Relaxed structures from a DFT study of these cases:
- methoxo(methyl)bis(methylcyclopentadienyl)hafnium adsorbed on a full inhibitor layer of butylphosphonic acid (bound by BuPO3H2 + OH* → PC4H10O3* + H2O; 3.3 per nm²) on amorphous HfO2 with 6.7 OH per nm²
- the reaction [C4H10O3P]H* + Hf(MeCp)2Me(OMe) → [C4H10O3P]Hf(MeCp)2(OMe)* + CH4 (Hf(MeCp)2Me(OMe) = methoxo(methyl)bis(methylcyclopentadienyl)hafnium) at a full inhibitor layer of butylphosphonic acid (bound by BuPO3H2 + OH* → PC4H10O3* + H2O; 3.3 per nm²) on amorphous HfO2 with 6.7 OH per nm²
- the reaction O-H* + Hf(MeCp)2Me(OMe) → O-Hf(MeCp)2(OMe)* + CH4 (Hf(MeCp)2Me(OMe) = methoxo(methyl)bis(methylcyclopentadienyl)hafnium) at a full inhibitor layer of butylphosphonic acid (bound by BuPO3H2 + OH* → PC4H10O3* + H2O; 3.3 per nm²) on amorphous HfO2 with 6.7 OH per nm²
- the reaction O-H* + Hf(MeCp)2Me(OMe) → O-Hf(MeCp)2Me* + MeOH (Hf(MeCp)2Me(OMe) = methoxo(methyl)bis(methylcyclopentadienyl)hafnium) at a full inhibitor layer of butylphosphonic acid (bound by BuPO3H2 + OH* → PC4H10O3* + H2O; 3.3 per nm²) on amorphous HfO2 with 6.7 OH per nm²
- methoxo(methyl)bis(methylcyclopentadienyl)hafnium adsorbed on a full inhibitor layer of butylphosphonic acid (bound by BuPO3H2 + OH* → PC4H10O3* + H2O; 3.3 per nm²), less one molecule per cell, on amorphous HfO2 with 6.7 OH per nm²
- the reaction O-H* + Hf(MeCp)2Me(OMe) → O-Hf(MeCp)2(OMe)* + CH4 (Hf(MeCp)2Me(OMe) = methoxo(methyl)bis(methylcyclopentadienyl)hafnium) at a full inhibitor layer of butylphosphonic acid (bound by BuPO3H2 + OH* → PC4H10O3* + H2O; 3.3 per nm²), less one molecule per cell, on amorphous HfO2 with 6.7 OH per nm²
- the reaction O-H* + Hf(MeCp)2Me(OMe) → O-Hf(MeCp)2Me* + MeOH (Hf(MeCp)2Me(OMe) = methoxo(methyl)bis(methylcyclopentadienyl)hafnium) at a full inhibitor layer of butylphosphonic acid (bound by BuPO3H2 + OH* → PC4H10O3* + H2O; 3.3 per nm²), less one molecule per cell, on amorphous HfO2 with 6.7 OH per nm²
- the reaction [C4H9O3P]H* + Hf(MeCp)2Me(OMe) → [C4H9O3P]Hf(MeCp)2(OMe)* + CH4 (Hf(MeCp)2Me(OMe) = methoxo(methyl)bis(methylcyclopentadienyl)hafnium) at a full inhibitor layer of butylphosphonic acid (bound by BuPO3H2 + OH* → PC4H10O3* + H2O; 3.3 per nm²), less one molecule per cell, on amorphous HfO2 with 6.7 OH per nm²

They can include metastable forms and reference structures, such as a clean host or a free molecule. Learned potentials proposed many of the starting structures, and made any amorphous part.

A slab (C30H70Hf29O72P4), relaxed in r2SCAN+rVV10 with the first 49 atoms held:
205
Lattice="11.0452 0 0 -0.3012 10.8186 0 0 0 35" pbc="T T F"
H 3.936 6.808 6
O 4.147 7.473 6.655
H 0.503 1.544 7.021
H 2.618 3.776 7.005
O 1.034 0.885 7.479
O 1.971 3.436 7.627
H 6.892 8.544 7.691
O 1.544 9.102 7.87
O 9.528 8.735 8.066
Hf 3.057 7.979 8.209
H 4.377 10.627 8.22
O 2.018 6.307 8.3
O 4.565 9.685 8.311
O 6.901 8.257 8.61
Hf -0.088 9.996 8.559
O 10.165 4.413 8.75
Hf 2.333 1.742 8.914
O 4.261 1.958 8.916
Hf 1.026 4.792 8.981
H 6.879 6.044 8.958
O 9.872 0.572 9.287
O 6.962 5.309 9.578
O 7.571 2.533 9.751
Hf 8.725 8.243 9.782
O 1.72 0.124 9.932
Hf 5.617 9.168 10.042
O 1.548 3.061 10.13
Hf 8.717 4.309 10.109
O 3.958 7.954 10.117
Hf 5.618 2.347 10.356
O 9.403 6.454 10.389
O 10.53 9.066 10.431
O 5.564 0.263 10.567
Hf 8.797 1.012 10.78
O 7.66 9.826 10.836
O 0.983 5.385 10.872
O 5.046 4.194 10.951
O 6.887 7.56 10.973
O 9.74 2.813 11.216
Hf 6.206 5.764 11.69
O 1.466 8.172 11.661
Hf 0.733 10.249 11.7
Hf -0.152 6.857 11.828
Hf 0.517 3.438 11.92
O 7.726 4.499 11.956
O 4.279 2.079 12.061
O 6.846 1.814 12.203
Hf 3.387 7.977 12.179
O 5.192 9.052 12.168
O 9.941 0.153 12.268
O 0.982 1.449 12.31
O 4.203 6.095 12.37
O 10.355 5.022 12.646
O 2.815 10.144 12.574
Hf 5.154 0.304 12.672
Hf 7.396 8.705 12.727
Hf 4.016 4.006 12.759
O 9.407 8.077 12.76
O 2.133 3.764 13.184
O 6.744 6.884 13.396
O 6.686 10.457 13.499
Hf 7.443 3.095 13.649
O 0.439 9.872 13.693
O 0.37 6.874 13.942
Hf 10.821 1.053 13.961
O 5.617 4.078 13.965
O 8.876 1.753 14.226
O -0.001 3.113 14.203
O 3.083 8.033 14.238
O 8.204 4.869 14.498
O 4.398 0.259 14.564
Hf 10.21 5.065 14.681
Hf 10.175 8.549 14.721
Hf 2.253 10.075 14.718
O 7.971 8.751 14.791
O 1.629 1.109 15.029
H 4.743 6.984 14.96
Hf 7.938 0.148 15.134
O 6.575 1.805 15.134
O 3.25 5.092 15.055
Hf 1.861 3.315 15.264
Hf 7.405 6.664 15.313
Hf 1.927 6.806 15.417
O 9.667 10.525 15.413
O 5.316 6.577 15.627
O 3.775 2.722 15.719
O 9.491 6.813 15.711
O 0.879 5.087 15.788
O 0.955 8.616 15.802
Hf 4.956 4.488 16.06
Hf 4.996 1.17 16.313
O 9.591 3.908 16.495
O 6.896 5.139 16.685
O 3.24 10.116 16.69
O 6.306 10.558 16.685
H 10.118 0.839 16.77
H 7.559 4.447 16.821
H 6.307 9.632 16.986
O 0.784 2.811 17.086
O 7.252 7.905 17.187
O 9.673 1.505 17.348
O 5.767 2.864 17.33
P 10.342 2.963 17.407
H 9.435 6.638 17.386
O 2.561 6.922 17.368
H 1.314 0.768 17.79
O 4.11 4.973 17.851
H 0.807 9.851 18.045
H 5.411 2.96 18.221
P 3.026 10.499 18.185
O 4.165 0.96 18.294
O 9.152 6.675 18.347
P 3.4 6.203 18.432
C 1.282 10.754 18.447
P 7.873 7.571 18.524
H 9.026 9.616 18.681
H 8.087 4.345 18.814
O 4.413 7.182 19.037
H 3.925 8.495 19.044
H 8.032 2.613 19.08
C 10.029 3.456 19.098
H 10.496 4.436 19.237
O 3.508 9.455 19.202
H 6.659 10.273 19.191
H 1.859 4.652 19.292
H 5.922 6.905 19.261
C 8.527 3.536 19.399
C 8.42 9.035 19.388
H 0.477 6.648 19.457
O 6.916 6.791 19.466
C 2.319 5.557 19.703
H 10.532 2.747 19.763
C 1.148 0.213 19.887
H 0.072 0.427 19.875
H 1.847 2.246 19.884
C 7.309 9.898 19.988
H 8.864 0.816 20.116
C 1.255 6.523 20.218
H 9.104 8.684 20.168
H 1.69 7.514 20.385
C 1.887 1.374 20.546
H 2.976 5.233 20.52
H 0.965 10.125 20.489
H 2.95 1.13 20.643
H 6.243 4.608 20.574
H 6.682 9.29 20.65
C 8.175 0.266 20.768
H 6.256 2.862 20.861
C 8.224 3.79 20.871
H 7.352 0.948 20.993
C 6.725 3.81 21.144
H 8.668 4.746 21.171
H 9.714 6.865 21.273
H 0.296 4.992 21.394
H 8.705 3.018 21.484
C 0.642 6.025 21.522
H 4.211 7.511 21.502
H 2.717 9.704 21.697
H 4.88 10.794 21.689
H 0.269 2.022 21.847
C 1.318 1.72 21.914
H 9.441 10.064 21.9
C 10.536 6.896 21.994
H 6.462 6.91 22.072
H -0.19 7.937 22.103
C 8.568 10.701 22.069
H 6.513 3.972 22.203
H 1.424 5.999 22.288
H 1.872 2.537 22.382
C 3.624 7.796 22.365
H 7.93 7.854 22.351
C 2.825 8.957 22.465
H 9.224 0.772 22.596
H 1.364 0.857 22.585
C 5.115 0.271 22.743
H 7.879 10.17 22.729
H 4.238 0.924 22.832
C 7.057 7.413 22.843
H 5.993 0.882 22.976
H 10.144 6.567 22.958
H 5.081 5.609 23.331
O 6.335 8.402 23.505
H 3.481 4.944 23.628
H 7.42 6.657 23.552
C 3.538 7.082 23.587
C 2.247 8.979 23.754
C 4.161 5.759 23.895
Hf 4.709 9.272 24.084
H 1.594 9.745 24.148
C 2.687 7.821 24.443
H 4.389 5.658 24.957
H 7.118 0.526 25.262
H 4.55 1.29 25.443
H 2.421 7.541 25.452
H 8.069 8.888 25.494
C 6.011 10.761 25.682
C 4.952 0.344 25.772
C 6.133 9.457 26.202
H 7.19 7.595 26.308
C 7.392 8.667 26.319
C 3.924 10.101 26.335
H 2.862 10.086 26.528
C 4.83 9.029 26.565
H 4.587 8.07 27
H 7.907 8.899 27.255

A slab (C30H70Hf29O72P4), relaxed in r2SCAN+rVV10 with the first 49 atoms held:
205
Lattice="11.0452 0 0 -0.3012 10.8186 0 0 0 35" pbc="T T F"
H 3.936 6.808 6
O 4.147 7.473 6.655
H 0.503 1.544 7.021
H 2.618 3.776 7.005
O 1.034 0.885 7.479
O 1.971 3.436 7.627
H 6.892 8.544 7.691
O 1.544 9.102 7.869
O 9.528 8.735 8.066
Hf 3.057 7.979 8.209
H 4.377 10.627 8.22
O 2.018 6.307 8.3
O 4.565 9.685 8.311
O 6.901 8.257 8.61
Hf -0.088 9.996 8.559
O 10.165 4.413 8.75
Hf 2.333 1.742 8.914
O 4.261 1.958 8.916
Hf 1.026 4.792 8.981
H 6.879 6.044 8.958
O 9.872 0.572 9.287
O 6.962 5.309 9.578
O 7.571 2.533 9.751
Hf 8.725 8.243 9.782
O 1.72 0.124 9.932
Hf 5.617 9.168 10.042
O 1.548 3.061 10.13
Hf 8.717 4.309 10.109
O 3.958 7.954 10.117
Hf 5.618 2.347 10.356
O 9.403 6.454 10.389
O 10.53 9.066 10.431
O 5.564 0.263 10.567
Hf 8.797 1.012 10.78
O 7.66 9.826 10.836
O 0.983 5.385 10.872
O 5.046 4.194 10.951
O 6.887 7.56 10.973
O 9.74 2.813 11.216
Hf 6.206 5.764 11.69
O 1.466 8.172 11.661
Hf 0.733 10.249 11.7
Hf -0.152 6.857 11.828
Hf 0.517 3.438 11.92
O 7.726 4.499 11.956
O 4.279 2.079 12.061
O 6.846 1.814 12.203
Hf 3.387 7.977 12.179
O 5.192 9.052 12.168
O 9.941 0.153 12.267
O 0.982 1.45 12.308
O 4.204 6.096 12.37
O 10.356 5.024 12.65
O 2.815 10.144 12.571
Hf 5.157 0.305 12.669
Hf 7.396 8.704 12.728
Hf 4.017 4.006 12.761
O 9.408 8.077 12.762
O 2.133 3.767 13.183
O 6.745 6.883 13.398
O 6.688 10.456 13.499
Hf 7.444 3.097 13.649
O 0.438 9.872 13.692
O 0.37 6.874 13.946
Hf 10.821 1.052 13.958
O 5.619 4.087 13.965
O 8.877 1.752 14.224
O -0.001 3.113 14.201
O 3.082 8.035 14.239
O 8.204 4.868 14.506
O 4.397 0.266 14.554
Hf 10.21 5.063 14.687
Hf 10.176 8.549 14.723
Hf 2.254 10.079 14.715
O 7.969 8.75 14.795
O 1.63 1.111 15.023
H 4.738 7 14.965
Hf 7.937 0.149 15.135
O 6.578 1.806 15.126
O 3.245 5.106 15.05
Hf 1.859 3.314 15.262
Hf 7.404 6.667 15.316
Hf 1.925 6.809 15.419
O 9.667 10.522 15.408
O 5.312 6.589 15.63
O 3.781 2.735 15.689
O 9.489 6.813 15.716
O 0.879 5.086 15.794
O 0.955 8.621 15.803
Hf 4.946 4.503 16.057
Hf 4.992 1.185 16.298
O 9.603 3.891 16.495
H 10.128 0.818 16.748
O 6.886 5.15 16.691
O 3.249 10.133 16.674
O 6.302 10.57 16.685
H 7.541 4.45 16.826
H 6.289 9.647 16.994
O 0.798 2.794 17.086
O 7.239 7.902 17.197
O 9.689 1.482 17.335
O 5.761 2.879 17.316
P 10.355 2.94 17.403
H 9.423 6.629 17.397
O 2.548 6.932 17.38
O 4.062 4.951 17.846
H 1.298 0.628 17.887
H 5.414 2.969 18.211
H 0.905 9.705 18.164
P 3.088 10.488 18.182
O 4.152 0.995 18.274
P 3.358 6.177 18.443
O 9.133 6.66 18.355
P 7.86 7.567 18.532
C 1.348 10.638 18.537
H 9.061 9.593 18.695
H 8.056 4.216 18.764
H 3.984 8.45 19.011
H 8.069 2.491 19.068
C 10.027 3.414 19.096
O 4.37 7.125 19.095
O 3.737 9.476 19.13
H 10.455 4.41 19.246
H 1.713 4.69 19.23
H 6.768 10.394 19.188
H 5.918 6.882 19.297
C 8.519 3.44 19.376
C 8.431 9.027 19.393
H 0.495 6.775 19.52
O 6.911 6.801 19.494
C 2.243 5.532 19.688
H 10.548 2.718 19.762
H 1.823 2.165 19.889
C 1.271 0.087 19.995
H 0.179 0.193 20.036
C 7.336 9.913 19.989
H 9.095 8.652 20.178
H 8.895 0.801 20.339
C 1.257 6.544 20.272
H 6.162 4.411 20.428
H 2.879 5.105 20.473
H 1.768 7.488 20.495
H 6.623 9.293 20.543
C 1.917 1.332 20.597
H 1.219 10.035 20.611
H 2.992 1.163 20.718
H 6.258 2.68 20.78
C 8.168 3.717 20.83
C 8.206 0.171 20.913
C 6.661 3.662 21.048
H 8.541 4.706 21.115
H 7.385 0.824 21.221
H 9.636 6.756 21.2
H 0.298 4.971 21.394
H 3.789 8.838 21.384
H 8.671 2.992 21.483
C 0.592 6.016 21.544
H 4.545 6.33 21.599
H 0.23 1.897 21.844
C 1.302 1.698 21.94
H 9.529 9.913 21.898
C 10.419 6.825 21.96
H 6.398 3.868 22.086
H 10.667 7.883 22.086
H 6.593 7.927 22.224
C 8.616 10.455 22.151
H 1.769 2.589 22.365
H 1.332 6.01 22.353
C 3.643 9.261 22.365
C 5.059 6.346 22.549
H 1.426 0.883 22.658
H 7.975 9.775 22.72
H 9.206 0.452 22.816
H 5.603 10.237 22.787
H 9.994 6.468 22.9
C 6.158 7.185 22.874
H 1.549 8.688 22.865
H 2.941 4.615 23.084
C 2.459 9.203 23.137
C 4.597 10.004 23.102
H 4.228 3.443 23.364
C 4.819 5.481 23.648
C 3.804 4.391 23.713
C 6.554 6.891 24.19
Hf 4.207 7.86 24.342
C 3.998 10.391 24.323
C 2.67 9.902 24.351
H 3.447 4.246 24.733
C 5.721 5.844 24.669
H 0.7 7.331 24.664
H 7.335 7.382 24.75
H 1.073 5.62 24.95
O 2.683 6.893 25.035
H 4.773 0.141 25.108
C 1.333 6.646 25.244
H 0.71 9.676 25.187
C 1.678 10.099 25.452
H 1.834 0.344 25.656
H 5.757 5.408 25.657
H 1.08 6.768 26.303
C 5.064 8.502 26.327
H 5.973 9.108 26.252
H 2.003 9.63 26.383
H 5.312 7.624 26.931
H 4.337 9.092 26.897

A slab (C30H70Hf29O72P4), relaxed in r2SCAN+rVV10 with the first 49 atoms held:
205
Lattice="11.0452 0 0 -0.3012 10.8186 0 0 0 35" pbc="T T F"
H 3.936 6.808 6
O 4.147 7.473 6.655
H 0.503 1.544 7.021
H 2.618 3.776 7.005
O 1.034 0.885 7.479
O 1.971 3.436 7.627
H 6.892 8.544 7.691
O 1.544 9.102 7.87
O 9.528 8.735 8.066
Hf 3.057 7.979 8.209
H 4.377 10.627 8.22
O 2.018 6.307 8.3
O 4.565 9.685 8.311
O 6.901 8.257 8.61
Hf -0.088 9.996 8.559
O 10.165 4.413 8.75
Hf 2.333 1.742 8.914
O 4.261 1.958 8.916
Hf 1.026 4.792 8.981
H 6.879 6.044 8.958
O 9.872 0.572 9.287
O 6.962 5.309 9.578
O 7.571 2.533 9.751
Hf 8.725 8.243 9.782
O 1.72 0.124 9.932
Hf 5.617 9.168 10.042
O 1.548 3.061 10.13
Hf 8.717 4.309 10.109
O 3.958 7.954 10.117
Hf 5.618 2.347 10.356
O 9.403 6.454 10.389
O 10.53 9.066 10.431
O 5.564 0.263 10.567
Hf 8.797 1.012 10.78
O 7.66 9.826 10.836
O 0.983 5.385 10.872
O 5.046 4.194 10.951
O 6.887 7.56 10.973
O 9.74 2.813 11.216
Hf 6.206 5.764 11.69
O 1.466 8.172 11.661
Hf 0.733 10.249 11.7
Hf -0.152 6.857 11.828
Hf 0.517 3.438 11.92
O 7.726 4.499 11.956
O 4.279 2.079 12.061
O 6.846 1.814 12.203
Hf 3.387 7.977 12.179
O 5.192 9.052 12.168
O 9.94 0.153 12.268
O 0.981 1.45 12.309
O 4.203 6.095 12.37
O 10.355 5.022 12.646
O 2.815 10.144 12.574
Hf 5.154 0.305 12.672
Hf 7.396 8.705 12.727
Hf 4.016 4.007 12.76
O 9.407 8.078 12.76
O 2.133 3.763 13.184
O 6.744 6.884 13.396
O 6.686 10.457 13.498
Hf 7.443 3.095 13.649
O 0.439 9.872 13.693
O 0.37 6.874 13.941
Hf 10.82 1.053 13.961
O 5.618 4.079 13.963
O 8.876 1.752 14.225
O -0.001 3.113 14.202
O 3.084 8.034 14.238
O 8.204 4.869 14.498
O 4.398 0.259 14.563
Hf 10.211 5.065 14.682
Hf 10.175 8.55 14.721
Hf 2.253 10.076 14.718
O 7.97 8.752 14.791
O 1.629 1.109 15.028
H 4.743 6.987 14.961
Hf 7.938 0.147 15.134
O 6.574 1.804 15.132
O 3.25 5.094 15.052
Hf 1.861 3.315 15.263
Hf 7.406 6.664 15.313
Hf 1.927 6.807 15.417
O 9.667 10.524 15.412
O 5.317 6.579 15.627
O 3.776 2.723 15.715
O 9.491 6.813 15.71
O 0.881 5.087 15.787
O 0.955 8.617 15.802
Hf 4.955 4.49 16.058
Hf 4.995 1.171 16.311
O 9.594 3.908 16.495
O 6.895 5.141 16.684
O 3.24 10.119 16.69
O 6.306 10.558 16.684
H 10.121 0.838 16.768
H 7.557 4.447 16.82
H 6.307 9.632 16.986
O 0.785 2.812 17.087
O 7.254 7.906 17.188
O 9.676 1.504 17.345
O 5.767 2.866 17.328
P 10.344 2.962 17.408
H 9.435 6.634 17.391
O 2.56 6.923 17.368
H 1.314 0.769 17.807
O 4.107 4.972 17.848
H 0.81 9.851 18.052
H 5.412 2.962 18.219
P 3.03 10.5 18.187
O 4.166 0.963 18.294
O 9.15 6.672 18.35
P 3.398 6.201 18.432
P 7.872 7.57 18.526
C 1.287 10.752 18.458
H 9.029 9.614 18.685
H 8.078 4.324 18.79
O 4.41 7.178 19.041
H 3.927 8.494 19.043
H 8.033 2.595 19.071
C 10.023 3.452 19.098
H 10.483 4.434 19.241
O 3.52 9.457 19.201
H 6.666 10.277 19.197
H 1.854 4.649 19.285
H 5.92 6.904 19.261
C 8.518 3.523 19.387
C 8.422 9.033 19.391
H 0.476 6.646 19.463
O 6.914 6.791 19.466
C 2.316 5.551 19.7
H 10.526 2.745 19.767
C 1.16 0.201 19.901
H 0.084 0.41 19.898
H 1.858 2.235 19.901
C 7.312 9.896 19.993
H 8.863 0.815 20.135
C 1.255 6.516 20.222
H 9.106 8.679 20.17
H 1.693 7.505 20.391
H 6.208 4.572 20.492
H 2.974 5.221 20.514
H 0.986 10.11 20.498
C 1.9 1.362 20.562
H 6.682 9.285 20.648
H 2.963 1.119 20.657
C 8.177 0.257 20.782
H 6.238 2.837 20.836
C 8.193 3.791 20.851
H 7.354 0.934 21.016
C 6.689 3.799 21.097
H 8.622 4.756 21.145
H 9.719 6.859 21.279
H 0.297 4.983 21.394
H 8.671 3.031 21.481
C 0.644 6.015 21.525
H 4.254 7.424 21.532
H 2.768 9.622 21.67
H 4.893 10.767 21.725
C 1.333 1.706 21.931
H 0.284 2.009 21.864
H 9.453 10.054 21.901
C 10.54 6.886 22
H 6.454 3.993 22.146
H 6.447 6.841 22.077
H -0.184 7.925 22.115
C 8.575 10.682 22.078
H 1.427 5.985 22.29
H 7.898 7.831 22.268
H 1.887 2.522 22.4
C 3.657 7.723 22.383
C 2.862 8.889 22.454
H 9.222 0.748 22.617
H 1.379 0.843 22.602
H 7.891 10.135 22.732
C 5.128 0.226 22.783
C 7.065 7.374 22.811
H 4.248 0.872 22.886
H 6.004 0.838 23.024
H 10.146 6.553 22.963
H 3.585 4.886 23.523
H 7.488 6.639 23.509
O 6.35 8.35 23.495
H 5.181 5.619 23.589
C 3.548 7.027 23.616
C 2.262 8.933 23.732
C 4.161 5.709 23.962
Hf 4.725 9.208 24.098
H 1.602 9.704 24.102
C 2.682 7.782 24.443
H 4.174 5.555 25.042
H 7.211 0.354 25.316
H 4.68 1.235 25.477
H 2.396 7.515 25.45
H 8.017 8.614 25.512
C 6.072 10.624 25.723
C 5.033 0.269 25.802
C 6.128 9.312 26.236
C 3.95 10.056 26.348
H 7.091 7.404 26.402
C 7.348 8.463 26.361
H 2.886 10.089 26.528
C 4.804 8.943 26.583
H 4.512 7.993 27.01
H 7.897 8.709 27.274

A slab (C16H50Hf28O71P4), relaxed in r2SCAN+rVV10 with the first 49 atoms held:
169
Lattice="11.0452 0 0 -0.3012 10.8186 0 0 0 32.5" pbc="T T F"
H 3.936 6.808 6
O 4.147 7.473 6.655
H 0.503 1.544 7.021
H 2.618 3.776 7.005
O 1.034 0.885 7.479
O 1.971 3.436 7.627
H 6.892 8.544 7.691
O 1.544 9.102 7.869
O 9.528 8.735 8.066
Hf 3.057 7.979 8.209
H 4.377 10.627 8.22
O 2.018 6.307 8.3
O 4.565 9.685 8.312
O 6.901 8.257 8.61
Hf -0.088 9.996 8.559
O 10.165 4.413 8.75
Hf 2.333 1.742 8.914
O 4.261 1.958 8.916
Hf 1.026 4.792 8.981
H 6.879 6.044 8.958
O 9.872 0.572 9.287
O 6.962 5.309 9.578
O 7.571 2.533 9.751
Hf 8.725 8.243 9.782
O 1.72 0.124 9.932
Hf 5.617 9.168 10.042
O 1.548 3.061 10.13
Hf 8.717 4.309 10.109
O 3.958 7.954 10.117
Hf 5.618 2.347 10.356
O 9.403 6.454 10.389
O 10.53 9.066 10.431
O 5.564 0.263 10.567
Hf 8.797 1.012 10.78
O 7.66 9.826 10.836
O 0.983 5.385 10.872
O 5.046 4.194 10.951
O 6.887 7.56 10.973
O 9.74 2.813 11.216
Hf 6.206 5.764 11.69
O 1.466 8.172 11.661
Hf 0.733 10.249 11.7
Hf -0.152 6.857 11.828
Hf 0.517 3.438 11.92
O 7.726 4.499 11.956
O 4.279 2.079 12.061
O 6.846 1.814 12.203
Hf 3.387 7.977 12.179
O 5.192 9.052 12.168
O 9.955 0.151 12.252
O 0.983 1.45 12.303
O 4.202 6.09 12.369
O 10.341 5.029 12.631
O 2.829 10.132 12.574
Hf 5.182 0.304 12.672
Hf 7.39 8.708 12.745
Hf 4.015 4.004 12.755
O 9.408 8.082 12.777
O 2.134 3.74 13.215
O 6.747 6.885 13.404
O 6.696 10.461 13.535
Hf 7.444 3.093 13.644
O 0.457 9.861 13.683
O 0.414 6.831 13.932
Hf 10.809 1.037 13.962
O 5.598 4.063 13.975
O 8.864 1.745 14.198
O -0.034 3.112 14.164
O 3.092 8.02 14.249
O 8.192 4.866 14.479
O 4.402 0.281 14.552
Hf 10.205 5.089 14.667
Hf 10.177 8.553 14.728
Hf 2.261 10.064 14.698
O 7.93 8.737 14.838
O 1.656 1.115 14.979
H 4.761 7 15.015
O 3.248 5.103 15.057
Hf 7.972 0.156 15.188
O 6.575 1.829 15.154
Hf 1.805 3.257 15.235
Hf 7.442 6.687 15.326
O 9.662 10.49 15.33
Hf 1.92 6.777 15.405
O 9.502 6.815 15.62
O 5.341 6.564 15.658
O 3.735 2.743 15.787
O 0.866 5.006 15.827
O 0.968 8.605 15.791
Hf 4.926 4.49 16.052
Hf 4.977 1.183 16.293
O 9.457 4.053 16.522
H 7.673 4.416 16.59
O 6.943 5.061 16.668
O 3.23 10.175 16.669
O 6.298 10.607 16.741
O 0.343 2.448 16.92
O 8.925 1.654 17.12
H 6.266 9.73 17.151
P 10.001 2.89 17.313
O 7.339 7.738 17.304
H 8.038 1.983 17.372
O 5.814 2.843 17.364
O 2.531 6.897 17.369
O 4.156 5.019 17.872
H 0.873 9.817 17.959
H 7.147 5.41 18.09
H 5.382 2.916 18.224
P 3.089 10.508 18.182
O 4.075 1.053 18.274
H 1.274 0.691 18.42
P 3.295 6.149 18.47
C 1.363 10.513 18.65
P 7.541 7.38 18.76
H 9.888 7.4 18.806
H 1.517 4.657 18.95
O 7.435 5.837 18.98
C 9.794 3.258 19.054
H 8.771 3.645 19.142
H 3.841 8.498 19.082
H 9.201 8.999 19.053
O 3.884 9.538 19.067
H 10.444 4.107 19.286
O 4.117 7.123 19.296
C 9.124 7.951 19.368
C 2.114 5.348 19.555
H 5.589 7.663 19.594
H 9.518 1.201 19.661
O 6.504 8.065 19.701
H 1.439 6.128 19.927
C 10.011 2.107 20.031
H 0.033 1.873 20.09
C 1.13 10.096 20.103
H 1.429 9.047 20.217
H 3.393 3.794 20.322
H 0.054 10.135 20.302
C 2.8 4.626 20.716
H 3.213 0.209 20.896
H 10.178 5.854 20.86
C 9.328 7.828 20.882
H 10.257 8.343 21.14
C 2.156 0.108 21.157
H 1.746 1.125 21.168
H 3.503 5.312 21.198
H 8.469 5.874 21.229
H 8.385 2.584 21.344
H 1.131 3.394 21.277
C 9.469 2.443 21.417
C 9.407 6.402 21.415
H 8.523 8.364 21.394
H 9.878 3.406 21.739
C 1.816 4.102 21.755
H 9.432 0.394 22.13
H 1.196 4.93 22.117
C 9.794 1.375 22.449
C 1.736 10.294 22.537
H 10.872 1.297 22.6
H 3.141 2.602 22.587
H 2.249 9.328 22.557
H 0.691 10.118 22.805
C 2.517 3.431 22.928
C 9.731 6.381 22.902
H 10.687 6.872 23.105
H 2.48 0.104 23.312
H 9.79 5.362 23.288
H 9.338 1.598 23.415
H 3.166 4.141 23.447
H 8.963 6.908 23.474
H 1.804 3.037 23.654
